Relaxed structures: Fm-3m Al(100) on Fm-3m KH(100)

2 cells of Al(100) on 1 of KH(100), with [010] along [011]; the film is strained by +0.0% and +0.0% in the plane and +0.1% along its normal. The learned potential PET-MAD placed the film on the substrate, for up to three pairs of terminations. DFT then relaxed up to 6 Å on each side of the interface, with the rest of the substrate held and the rest of the film rigid, and the same atoms of each slab alone.

The interface (Al12H7K7), relaxed in r2SCAN+rVV10:
26
Lattice="3.9764 0 0 0 3.9764 0 0 0 43.2" pbc="T T F"
K 3.976 0 6.678
H 1.983 1.987 6.724
H 3.975 0.004 9.488
K 1.997 1.996 9.491
K 0 0 12.298
H 1.988 1.988 12.298
H 0 0 15.11
K 1.988 1.988 15.11
K 0 0 17.922
H 1.988 1.988 17.922
H 0.006 0.013 20.68
K 1.994 2.001 20.685
K 0.011 0.025 23.442
H 2 2.016 23.523
Al 2.004 2.029 26.372
Al 0.016 0.042 26.712
Al 2.005 0.043 28.595
Al 0.017 2.031 28.595
Al 0.017 0.043 30.621
Al 2.005 2.031 30.587
Al 2.005 0.043 32.681
Al 0.017 2.032 32.681
Al 0.017 0.043 34.694
Al 2.005 2.031 34.694
Al 2.006 0.041 36.724
Al 0.018 2.03 36.724

The strained slab of Fm-3m Al(100) alone (Al12), relaxed in r2SCAN+rVV10:
12
Lattice="3.9764 0 0 0 3.9764 0 0 0 24" pbc="T T F"
Al 0.021 0.043 6.915
Al 2.01 2.031 6.915
Al 2.01 0.043 8.924
Al 0.021 2.031 8.924
Al 0.021 0.043 10.932
Al 2.01 2.031 10.932
Al 2.009 0.043 13.01
Al 0.021 2.031 13.01
Al 0.021 0.042 15.024
Al 2.009 2.03 15.024
Al 2.01 0.041 17.053
Al 0.022 2.029 17.053
